Relaxed structures from a DFT study of interstitial Cu at the 1/2⟨110⟩ edge dislocation in Cu (Fm-3m)

They can include metastable forms and reference structures, such as a clean host or a free molecule. Learned potentials proposed many of the starting structures, and made any amorphous part.

The defect in the dipole's cell (Cu745), relaxed in PBEsol with the first 506 atoms held:
745
Lattice="39.2928 0 0 0.0652 24.6673 2.1821 0 0 8.7284" pbc="T T T"
Cu 5.089 1.185 0.643
Cu 7.713 1.241 0.63
Cu 12.999 1.242 0.629
Cu 15.63 1.194 0.639
Cu 10.354 1.254 0.627
Cu 18.799 7.198 0.646
Cu 36.534 0.855 0.705
Cu 39.145 0.963 0.687
Cu 2.47 1.083 0.664
Cu 4.413 7.314 0.707
Cu 16.393 7.328 0.745
Cu 6.801 7.376 0.841
Cu 14.007 7.36 0.882
Cu 9.194 7.347 0.952
Cu 11.606 7.337 0.968
Cu 11.69 3.262 1.247
Cu 1.09 3.043 1.344
Cu 19.637 3.057 1.338
Cu 3.714 3.163 1.313
Cu 6.355 3.248 1.277
Cu 14.358 3.248 1.267
Cu 17.007 3.177 1.303
Cu 9.016 3.266 1.251
Cu 25.071 9.005 1.345
Cu 27.552 8.967 1.328
Cu 30.038 8.955 1.322
Cu 32.524 8.962 1.328
Cu 35.009 8.998 1.342
Cu 32.599 2.797 1.386
Cu 35.184 2.846 1.381
Cu 37.776 2.931 1.367
Cu 22.6 9.085 1.366
Cu 37.483 9.075 1.36
Cu 0.648 9.191 1.385
Cu 20.147 9.207 1.397
Cu 3.089 9.328 1.43
Cu 17.708 9.346 1.448
Cu 37.361 15.303 1.44
Cu 5.526 9.432 1.498
Cu 15.269 9.433 1.52
Cu 0.508 15.44 1.487
Cu 2.964 15.559 1.514
Cu 5.437 15.64 1.531
Cu 15.375 15.643 1.532
Cu 7.921 15.679 1.546
Cu 12.893 15.679 1.548
Cu 10.399 9.442 1.607
Cu 12.832 9.444 1.587
Cu 7.966 9.455 1.571
Cu 10.407 15.689 1.554
Cu 10.356 5.27 1.825
Cu 13.034 5.269 1.841
Cu 4.961 5.233 1.935
Cu 15.742 5.24 1.909
Cu 7.671 5.276 1.856
Cu 21.044 5.02 2.031
Cu 38.989 5.01 2.039
Cu 2.3 5.124 2.001
Cu 18.425 5.138 1.986
Cu 28.745 4.833 2.072
Cu 31.298 4.831 2.073
Cu 23.625 4.925 2.056
Cu 26.189 4.862 2.068
Cu 33.853 4.858 2.071
Cu 36.414 4.918 2.061
Cu 33.744 11.046 2.075
Cu 36.209 11.102 2.103
Cu 38.665 11.208 2.132
Cu 1.818 11.341 2.164
Cu 18.982 11.357 2.171
Cu 4.266 11.46 2.203
Cu 6.72 11.522 2.248
Cu 16.533 11.468 2.212
Cu 36.041 17.319 2.158
Cu 38.456 17.451 2.243
Cu 35.344 23.451 2.234
Cu 37.963 23.549 2.213
Cu 1.288 23.669 2.191
Cu 3.9 23.779 2.171
Cu 16.947 23.789 2.17
Cu 6.506 23.856 2.16
Cu 9.114 23.892 2.158
Cu 11.727 23.894 2.159
Cu 14.338 23.862 2.16
Cu 9.175 11.532 2.286
Cu 11.625 11.528 2.291
Cu 14.078 11.518 2.26
Cu 1.626 17.575 2.27
Cu 4.123 17.67 2.273
Cu 6.636 17.729 2.274
Cu 14.188 17.732 2.275
Cu 9.154 17.755 2.276
Cu 11.671 17.755 2.277
Cu 3.779 1.138 2.835
Cu 6.399 1.22 2.817
Cu 14.316 1.224 2.814
Cu 16.941 1.15 2.831
Cu 9.031 1.251 2.81
Cu 11.678 1.251 2.809
Cu 24.998 6.94 2.784
Cu 27.512 6.899 2.781
Cu 30.03 6.886 2.78
Cu 32.547 6.896 2.782
Cu 35.064 6.934 2.784
Cu 22.495 7.017 2.787
Cu 37.572 7.008 2.784
Cu 0.765 7.115 2.794
Cu 20.02 7.13 2.805
Cu 3.209 7.248 2.841
Cu 34.956 13.138 2.828
Cu 35.231 0.814 2.894
Cu 37.838 0.906 2.879
Cu 1.16 1.023 2.858
Cu 17.591 7.269 2.869
Cu 37.408 13.226 2.871
Cu 0.561 13.357 2.907
Cu 3.01 13.484 2.937
Cu 17.794 13.494 2.938
Cu 5.608 7.36 2.953
Cu 15.2 7.36 2.996
Cu 5.47 13.57 2.965
Cu 7.936 13.607 2.993
Cu 10.403 13.612 3.007
Cu 12.869 13.604 2.997
Cu 15.334 13.572 2.97
Cu 0.148 19.567 3.039
Cu 2.738 19.674 3.008
Cu 5.306 19.753 2.991
Cu 7.864 19.8 2.985
Cu 10.417 19.815 2.985
Cu 12.971 19.803 2.987
Cu 15.529 19.76 2.993
Cu 12.81 7.347 3.118
Cu 7.995 7.365 3.088
Cu 36.807 19.45 3.092
Cu 10.399 7.336 3.155
Cu 7.683 3.263 3.444
Cu 10.353 3.264 3.428
Cu 13.026 3.259 3.437
Cu 39.077 2.984 3.539
Cu 2.4 3.104 3.512
Cu 18.324 3.12 3.504
Cu 5.032 3.214 3.477
Cu 15.685 3.222 3.467
Cu 23.833 9.04 3.537
Cu 26.311 8.982 3.518
Cu 28.795 8.958 3.506
Cu 31.281 8.956 3.506
Cu 33.767 8.975 3.517
Cu 36.248 9.031 3.533
Cu 33.891 2.817 3.567
Cu 36.479 2.884 3.558
Cu 21.371 9.142 3.562
Cu 38.715 9.129 3.553
Cu 1.87 9.259 3.587
Cu 18.926 9.278 3.602
Cu 4.307 9.389 3.643
Cu 36.143 15.245 3.589
Cu 38.58 15.371 3.648
Cu 14.05 9.445 3.74
Cu 16.489 9.4 3.664
Cu 6.747 9.452 3.719
Cu 1.733 15.503 3.684
Cu 4.199 15.605 3.705
Cu 16.613 15.611 3.704
Cu 6.678 15.664 3.721
Cu 9.164 15.687 3.733
Cu 11.65 15.686 3.735
Cu 14.135 15.665 3.723
Cu 38.032 21.527 3.731
Cu 1.356 21.648 3.703
Cu 3.956 21.751 3.683
Cu 6.545 21.821 3.673
Cu 14.296 21.827 3.674
Cu 9.128 21.856 3.671
Cu 11.711 21.858 3.672
Cu 9.183 9.448 3.778
Cu 11.615 9.441 3.786
Cu 9.018 5.274 4.016
Cu 11.693 5.269 4.009
Cu 17.093 5.196 4.133
Cu 6.315 5.265 4.074
Cu 14.385 5.262 4.051
Cu 24.909 4.889 4.246
Cu 35.132 4.884 4.25
Cu 22.338 4.968 4.228
Cu 37.699 4.961 4.234
Cu 0.993 5.065 4.204
Cu 19.741 5.077 4.194
Cu 3.622 5.183 4.154
Cu 32.511 11.035 4.245
Cu 27.468 4.844 4.253
Cu 30.021 4.828 4.255
Cu 32.575 4.841 4.255
Cu 34.978 11.068 4.271
Cu 37.438 11.149 4.3
Cu 0.595 11.273 4.329
Cu 5.203 23.822 4.347
Cu 15.642 23.831 4.346
Cu 7.809 23.879 4.34
Cu 10.42 23.897 4.341
Cu 13.033 23.882 4.341
Cu 3.041 11.406 4.365
Cu 17.758 11.419 4.373
Cu 5.492 11.499 4.407
Cu 15.305 11.501 4.418
Cu 37.243 17.382 4.391
Cu 0.389 17.517 4.444
Cu 36.653 23.495 4.406
Cu 39.272 23.609 4.384
Cu 2.595 23.727 4.363
Cu 7.948 11.531 4.452
Cu 10.4 11.53 4.475
Cu 12.851 11.526 4.461
Cu 2.872 17.626 4.455
Cu 5.379 17.704 4.455
Cu 7.895 17.745 4.457
Cu 12.93 17.747 4.459
Cu 15.445 17.709 4.456
Cu 10.413 17.758 4.459
Cu 2.47 1.083 5.029
Cu 5.089 1.185 5.007
Cu 7.713 1.241 4.994
Cu 12.999 1.242 4.993
Cu 15.63 1.194 5.003
Cu 10.354 1.254 4.991
Cu 26.254 6.915 4.964
Cu 28.771 6.889 4.962
Cu 31.288 6.888 4.963
Cu 33.806 6.911 4.966
Cu 23.744 6.974 4.967
Cu 36.32 6.966 4.966
Cu 21.253 7.069 4.975
Cu 38.819 7.058 4.969
Cu 1.993 7.179 4.992
Cu 18.799 7.198 5.011
Cu 36.183 13.174 5.033
Cu 36.534 0.855 5.07
Cu 39.145 0.963 5.051
Cu 4.413 7.314 5.071
Cu 16.393 7.328 5.109
Cu 38.631 13.289 5.072
Cu 1.784 13.423 5.105
Cu 4.239 13.533 5.133
Cu 16.565 13.54 5.136
Cu 6.801 7.376 5.206
Cu 14.007 7.36 5.246
Cu 6.703 13.594 5.162
Cu 9.17 13.612 5.185
Cu 11.636 13.61 5.187
Cu 14.101 13.593 5.167
Cu 38.132 19.508 5.243
Cu 1.447 19.623 5.204
Cu 4.023 19.717 5.18
Cu 6.586 19.781 5.169
Cu 9.141 19.811 5.166
Cu 11.694 19.812 5.167
Cu 14.249 19.785 5.171
Cu 9.194 7.347 5.316
Cu 11.606 7.337 5.332
Cu 6.355 3.248 5.641
Cu 14.358 3.248 5.632
Cu 9.016 3.266 5.615
Cu 11.69 3.262 5.612
Cu 35.184 2.846 5.746
Cu 37.776 2.931 5.731
Cu 1.09 3.043 5.708
Cu 19.637 3.057 5.702
Cu 3.714 3.163 5.677
Cu 17.007 3.177 5.668
Cu 25.071 9.005 5.709
Cu 27.552 8.967 5.693
Cu 30.038 8.955 5.686
Cu 32.524 8.962 5.692
Cu 35.009 8.998 5.707
Cu 22.6 9.085 5.73
Cu 37.483 9.075 5.724
Cu 32.599 2.797 5.75
Cu 0.648 9.191 5.75
Cu 20.147 9.207 5.761
Cu 3.089 9.328 5.794
Cu 17.708 9.346 5.812
Cu 37.361 15.303 5.804
Cu 5.526 9.432 5.862
Cu 15.269 9.433 5.884
Cu 7.966 9.455 5.936
Cu 0.508 15.44 5.851
Cu 2.964 15.559 5.878
Cu 5.437 15.64 5.896
Cu 15.375 15.643 5.896
Cu 7.921 15.679 5.91
Cu 10.407 15.689 5.918
Cu 12.893 15.679 5.912
Cu 36.717 21.469 5.93
Cu 39.343 21.589 5.898
Cu 2.658 21.703 5.874
Cu 5.251 21.791 5.859
Cu 7.837 21.843 5.854
Cu 13.003 21.847 5.855
Cu 15.589 21.798 5.86
Cu 10.42 21.861 5.854
Cu 10.399 9.442 5.971
Cu 12.832 9.444 5.951
Cu 7.671 5.276 6.22
Cu 10.356 5.27 6.189
Cu 13.034 5.268 6.205
Cu 18.425 5.138 6.35
Cu 4.961 5.233 6.299
Cu 15.742 5.24 6.273
Cu 28.745 4.833 6.436
Cu 31.298 4.831 6.437
Cu 23.625 4.925 6.421
Cu 26.189 4.862 6.432
Cu 33.853 4.858 6.435
Cu 36.414 4.918 6.425
Cu 21.044 5.02 6.395
Cu 38.989 5.01 6.403
Cu 2.3 5.124 6.365
Cu 33.744 11.046 6.439
Cu 36.209 11.102 6.468
Cu 38.665 11.208 6.496
Cu 1.818 11.341 6.528
Cu 18.982 11.357 6.535
Cu 36.041 17.319 6.522
Cu 3.9 23.779 6.536
Cu 16.947 23.789 6.534
Cu 6.506 23.856 6.524
Cu 9.114 23.892 6.523
Cu 11.727 23.894 6.523
Cu 14.338 23.862 6.525
Cu 4.266 11.46 6.567
Cu 6.72 11.522 6.612
Cu 9.175 11.532 6.65
Cu 14.078 11.518 6.624
Cu 16.533 11.468 6.577
Cu 38.456 17.451 6.607
Cu 1.626 17.575 6.634
Cu 4.123 17.67 6.637
Cu 6.636 17.729 6.638
Cu 14.188 17.732 6.639
Cu 9.154 17.755 6.641
Cu 11.671 17.755 6.642
Cu 35.344 23.451 6.598
Cu 37.963 23.549 6.577
Cu 1.288 23.669 6.555
Cu 11.625 11.528 6.655
Cu 24.998 6.94 7.148
Cu 27.512 6.899 7.145
Cu 30.03 6.886 7.144
Cu 32.547 6.896 7.146
Cu 35.064 6.934 7.148
Cu 37.572 7.008 7.148
Cu 37.838 0.906 7.243
Cu 1.16 1.023 7.222
Cu 3.779 1.138 7.199
Cu 6.399 1.22 7.181
Cu 14.316 1.224 7.178
Cu 16.941 1.15 7.195
Cu 9.031 1.251 7.173
Cu 11.678 1.251 7.173
Cu 22.495 7.017 7.151
Cu 0.765 7.115 7.157
Cu 20.02 7.13 7.168
Cu 3.209 7.248 7.204
Cu 17.591 7.269 7.233
Cu 34.956 13.138 7.192
Cu 37.408 13.226 7.235
Cu 35.231 0.814 7.258
Cu 5.608 7.36 7.316
Cu 0.561 13.357 7.271
Cu 3.01 13.484 7.302
Cu 17.794 13.494 7.303
Cu 5.47 13.57 7.33
Cu 15.334 13.572 7.334
Cu 7.864 19.8 7.349
Cu 10.417 19.815 7.349
Cu 15.2 7.36 7.36
Cu 7.936 13.607 7.357
Cu 10.403 13.612 7.371
Cu 12.869 13.604 7.362
Cu 0.148 19.567 7.403
Cu 2.738 19.674 7.372
Cu 5.306 19.753 7.355
Cu 12.971 19.803 7.351
Cu 15.529 19.76 7.357
Cu 10.399 7.336 7.519
Cu 12.809 7.347 7.482
Cu 7.995 7.365 7.452
Cu 36.807 19.45 7.456
Cu 5.032 3.214 7.841
Cu 15.685 3.222 7.83
Cu 7.683 3.263 7.808
Cu 10.353 3.264 7.792
Cu 13.026 3.259 7.801
Cu 33.891 2.817 7.931
Cu 36.479 2.884 7.921
Cu 39.077 2.984 7.902
Cu 2.4 3.104 7.875
Cu 18.324 3.12 7.868
Cu 23.833 9.04 7.901
Cu 26.311 8.982 7.882
Cu 28.795 8.958 7.869
Cu 31.281 8.956 7.869
Cu 33.767 8.975 7.881
Cu 36.248 9.031 7.896
Cu 21.371 9.142 7.926
Cu 38.715 9.129 7.917
Cu 1.87 9.259 7.951
Cu 18.926 9.278 7.965
Cu 4.307 9.389 8.007
Cu 16.489 9.4 8.028
Cu 36.143 15.245 7.954
Cu 38.58 15.371 8.013
Cu 1.733 15.503 8.049
Cu 3.956 21.751 8.048
Cu 6.545 21.821 8.037
Cu 14.296 21.827 8.038
Cu 9.128 21.856 8.036
Cu 11.711 21.858 8.036
Cu 9.183 9.448 8.142
Cu 14.05 9.445 8.104
Cu 6.747 9.452 8.083
Cu 4.199 15.605 8.07
Cu 16.613 15.611 8.069
Cu 6.678 15.664 8.086
Cu 9.164 15.687 8.098
Cu 11.65 15.686 8.099
Cu 14.135 15.665 8.088
Cu 38.032 21.527 8.095
Cu 1.356 21.648 8.067
Cu 11.615 9.441 8.15
Cu 6.315 5.265 8.438
Cu 9.018 5.274 8.38
Cu 11.693 5.269 8.373
Cu 14.385 5.262 8.414
Cu 3.622 5.183 8.518
Cu 17.093 5.196 8.497
Cu 27.468 4.844 8.616
Cu 30.021 4.828 8.618
Cu 32.575 4.841 8.619
Cu 24.909 4.889 8.609
Cu 35.132 4.884 8.613
Cu 22.338 4.968 8.592
Cu 37.699 4.961 8.597
Cu 0.993 5.065 8.568
Cu 19.741 5.077 8.558
Cu 32.511 11.035 8.608
Cu 34.978 11.068 8.635
Cu 37.438 11.149 8.663
Cu 0.595 11.273 8.693
Cu 3.041 11.406 8.729
Cu 17.758 11.419 8.737
Cu 39.272 23.609 8.749
Cu 2.595 23.727 8.727
Cu 5.203 23.822 8.711
Cu 15.642 23.831 8.711
Cu 7.809 23.879 8.705
Cu 10.42 23.897 8.706
Cu 13.033 23.882 8.706
Cu 5.492 11.499 8.771
Cu 7.948 11.531 8.816
Cu 10.4 11.53 8.839
Cu 12.851 11.526 8.825
Cu 15.305 11.501 8.782
Cu 37.243 17.382 8.756
Cu 0.389 17.517 8.809
Cu 2.872 17.626 8.82
Cu 5.379 17.704 8.82
Cu 7.895 17.745 8.822
Cu 12.93 17.747 8.823
Cu 15.445 17.709 8.821
Cu 10.413 17.758 8.824
Cu 36.653 23.495 8.771
Cu 26.254 6.915 9.328
Cu 28.771 6.889 9.326
Cu 31.288 6.888 9.327
Cu 33.806 6.911 9.329
Cu 23.744 6.974 9.331
Cu 36.32 6.966 9.33
Cu 21.253 7.069 9.338
Cu 38.819 7.058 9.332
Cu 1.993 7.179 9.356
Cu 36.183 13.174 9.398
Cu 38.631 13.289 9.437
Cu 1.784 13.423 9.47
Cu 4.239 13.533 9.498
Cu 16.565 13.54 9.501
Cu 6.703 13.594 9.527
Cu 9.17 13.612 9.549
Cu 14.101 13.593 9.532
Cu 4.023 19.717 9.545
Cu 6.586 19.781 9.534
Cu 9.141 19.811 9.531
Cu 11.694 19.812 9.532
Cu 14.249 19.785 9.536
Cu 11.636 13.61 9.552
Cu 38.132 19.508 9.608
Cu 1.447 19.623 9.568
Cu 2.658 21.703 10.239
Cu 5.251 21.791 10.224
Cu 7.837 21.843 10.218
Cu 13.003 21.847 10.22
Cu 15.589 21.798 10.224
Cu 10.42 21.861 10.219
Cu 36.717 21.469 10.295
Cu 39.343 21.589 10.263
Cu 28.704 0.748 0.679
Cu 31.312 0.748 0.694
Cu 26.102 0.779 0.672
Cu 33.931 0.789 0.714
Cu 23.495 0.866 0.663
Cu 20.873 0.985 0.662
Cu 18.249 1.102 0.655
Cu 22.255 2.943 1.349
Cu 27.634 15.195 1.349
Cu 32.494 15.165 1.344
Cu 27.433 2.797 1.369
Cu 30.013 2.783 1.373
Cu 24.851 2.851 1.36
Cu 25.191 15.217 1.399
Cu 34.927 15.199 1.384
Cu 22.742 15.314 1.43
Cu 20.298 15.445 1.467
Cu 17.843 15.561 1.502
Cu 28.874 17.309 2.027
Cu 31.298 17.25 2.046
Cu 28.811 11.027 2.066
Cu 31.277 11.023 2.061
Cu 23.884 11.114 2.111
Cu 26.345 11.053 2.085
Cu 21.43 11.222 2.139
Cu 26.487 17.245 2.115
Cu 33.673 17.249 2.084
Cu 24.033 17.319 2.121
Cu 21.608 17.456 2.19
Cu 19.156 17.577 2.226
Cu 27.438 23.395 2.155
Cu 30.077 23.379 2.196
Cu 32.738 23.415 2.241
Cu 24.805 23.452 2.162
Cu 22.169 23.577 2.167
Cu 19.548 23.698 2.173
Cu 16.681 17.67 2.257
Cu 25.356 19.341 2.518
Cu 24.797 0.819 2.849
Cu 22.187 0.924 2.844
Cu 19.562 1.046 2.843
Cu 25.147 13.147 2.845
Cu 27.602 13.112 2.81
Cu 30.052 13.097 2.796
Cu 32.502 13.099 2.803
Cu 27.399 0.754 2.861
Cu 30.015 0.753 2.872
Cu 32.623 0.765 2.888
Cu 22.694 13.239 2.875
Cu 20.247 13.369 2.906
Cu 23.008 19.458 2.91
Cu 20.538 19.586 2.95
Cu 18.039 19.686 2.976
Cu 34.153 19.372 3.201
Cu 31.513 19.35 3.372
Cu 28.819 19.361 3.419
Cu 26.142 2.818 3.548
Cu 23.555 2.894 3.538
Cu 20.95 3 3.525
Cu 28.852 15.187 3.517
Cu 31.279 15.17 3.519
Cu 33.71 15.174 3.544
Cu 28.721 2.784 3.554
Cu 31.306 2.79 3.561
Cu 26.415 15.183 3.564
Cu 23.964 15.256 3.595
Cu 21.525 15.385 3.633
Cu 27.438 21.423 3.644
Cu 19.076 15.508 3.667
Cu 24.725 21.413 3.672
Cu 22.045 21.571 3.673
Cu 19.447 21.679 3.68
Cu 16.872 21.768 3.681
Cu 30.133 21.378 3.766
Cu 32.796 21.388 3.802
Cu 35.417 21.428 3.772
Cu 30.044 11.022 4.244
Cu 32.489 17.246 4.237
Cu 30.094 17.292 4.205
Cu 27.577 11.036 4.255
Cu 25.113 11.076 4.28
Cu 22.656 11.163 4.307
Cu 20.207 11.29 4.337
Cu 25.252 17.273 4.27
Cu 27.707 17.25 4.276
Cu 34.86 17.27 4.305
Cu 26.118 23.41 4.349
Cu 23.49 23.51 4.337
Cu 22.839 17.399 4.356
Cu 20.391 17.523 4.392
Cu 17.926 17.63 4.425
Cu 26.538 19.353 4.391
Cu 28.77 23.402 4.368
Cu 31.412 23.396 4.402
Cu 34.044 23.428 4.423
Cu 20.856 23.641 4.354
Cu 18.245 23.751 4.355
Cu 28.698 0.737 5.044
Cu 26.1 0.775 5.034
Cu 23.495 0.867 5.029
Cu 20.874 0.987 5.027
Cu 18.248 1.102 5.019
Cu 26.374 13.118 5.012
Cu 28.827 13.099 4.98
Cu 31.277 13.095 4.978
Cu 33.73 13.11 4.997
Cu 23.92 13.189 5.043
Cu 31.326 0.763 5.066
Cu 33.931 0.788 5.076
Cu 21.473 13.308 5.073
Cu 19.023 13.434 5.104
Cu 24.276 19.397 5.084
Cu 21.791 19.532 5.106
Cu 19.296 19.639 5.15
Cu 16.78 19.727 5.167
Cu 35.49 19.404 5.32
Cu 32.832 19.354 5.456
Cu 30.182 19.36 5.564
Cu 24.852 2.85 5.725
Cu 27.432 2.795 5.732
Cu 30.009 2.779 5.738
Cu 22.255 2.944 5.713
Cu 27.638 15.169 5.723
Cu 30.068 15.176 5.693
Cu 32.496 15.166 5.709
Cu 34.928 15.199 5.748
Cu 25.19 15.218 5.758
Cu 22.753 15.33 5.8
Cu 20.304 15.45 5.832
Cu 26.065 21.339 5.842
Cu 23.352 21.52 5.839
Cu 17.845 15.561 5.866
Cu 28.837 21.437 5.917
Cu 20.742 21.627 5.861
Cu 18.16 21.725 5.863
Cu 31.478 21.387 5.975
Cu 34.106 21.397 5.971
Cu 27.781 19.352 6.21
Cu 28.81 11.027 6.43
Cu 31.277 11.022 6.425
Cu 28.922 17.249 6.438
Cu 33.674 17.248 6.449
Cu 26.482 17.252 6.419
Cu 31.302 17.269 6.395
Cu 23.884 11.116 6.476
Cu 26.345 11.051 6.451
Cu 21.431 11.225 6.503
Cu 24.08 17.353 6.523
Cu 27.425 23.367 6.539
Cu 24.805 23.453 6.513
Cu 22.167 23.582 6.533
Cu 19.549 23.699 6.538
Cu 21.624 17.464 6.552
Cu 19.163 17.578 6.59
Cu 16.684 17.67 6.621
Cu 30.113 23.415 6.579
Cu 32.736 23.412 6.601
Cu 29.999 0.734 7.229
Cu 24.804 0.812 7.214
Cu 27.401 0.75 7.216
Cu 22.184 0.927 7.211
Cu 19.561 1.045 7.207
Cu 27.6 13.108 7.179
Cu 30.05 13.096 7.158
Cu 32.502 13.098 7.167
Cu 22.698 13.248 7.24
Cu 25.148 13.155 7.21
Cu 23.046 19.478 7.223
Cu 32.629 0.772 7.258
Cu 20.248 13.37 7.27
Cu 25.642 19.353 7.304
Cu 20.554 19.585 7.316
Cu 18.043 19.686 7.339
Cu 34.16 19.371 7.569
Cu 31.528 19.357 7.685
Cu 26.144 2.817 7.911
Cu 28.721 2.783 7.916
Cu 31.3 2.783 7.924
Cu 23.557 2.892 7.901
Cu 20.949 3.001 7.889
Cu 26.413 15.207 7.92
Cu 28.849 15.176 7.892
Cu 31.28 15.167 7.879
Cu 33.711 15.174 7.908
Cu 23.974 15.273 7.964
Cu 21.526 15.385 7.996
Cu 19.074 15.507 8.03
Cu 27.383 21.231 8.04
Cu 24.67 21.469 8.003
Cu 22.047 21.566 8.041
Cu 19.45 21.677 8.045
Cu 16.872 21.767 8.045
Cu 29.05 19.342 8.06
Cu 30.186 21.42 8.147
Cu 35.418 21.429 8.135
Cu 32.802 21.391 8.167
Cu 27.578 11.037 8.621
Cu 30.043 11.023 8.608
Cu 25.114 11.079 8.645
Cu 30.115 17.244 8.604
Cu 27.675 17.307 8.58
Cu 32.493 17.251 8.599
Cu 22.656 11.165 8.67
Cu 20.206 11.288 8.7
Cu 25.29 17.305 8.687
Cu 34.862 17.27 8.671
Cu 22.836 17.398 8.702
Cu 28.737 23.349 8.715
Cu 26.126 23.396 8.693
Cu 23.48 23.521 8.714
Cu 20.856 23.64 8.719
Cu 18.244 23.75 8.718
Cu 20.39 17.52 8.754
Cu 17.925 17.628 8.788
Cu 31.431 23.415 8.78
Cu 34.047 23.431 8.787
Cu 28.826 13.103 9.348
Cu 31.276 13.094 9.342
Cu 24.223 19.416 9.279
Cu 26.375 13.129 9.373
Cu 33.729 13.11 9.361
Cu 23.921 13.191 9.406
Cu 21.47 13.301 9.436
Cu 19.021 13.432 9.467
Cu 21.786 19.525 9.475
Cu 19.294 19.637 9.509
Cu 16.78 19.726 9.531
Cu 35.489 19.404 9.688
Cu 32.823 19.358 9.815
Cu 27.429 19.354 9.927
Cu 30.063 15.174 10.067
Cu 30.24 19.346 10.056
Cu 26.033 21.399 10.166
Cu 23.372 21.497 10.226
Cu 20.746 21.624 10.226
Cu 18.161 21.724 10.226
Cu 28.786 21.348 10.26
Cu 34.108 21.398 10.338
Cu 31.486 21.396 10.352
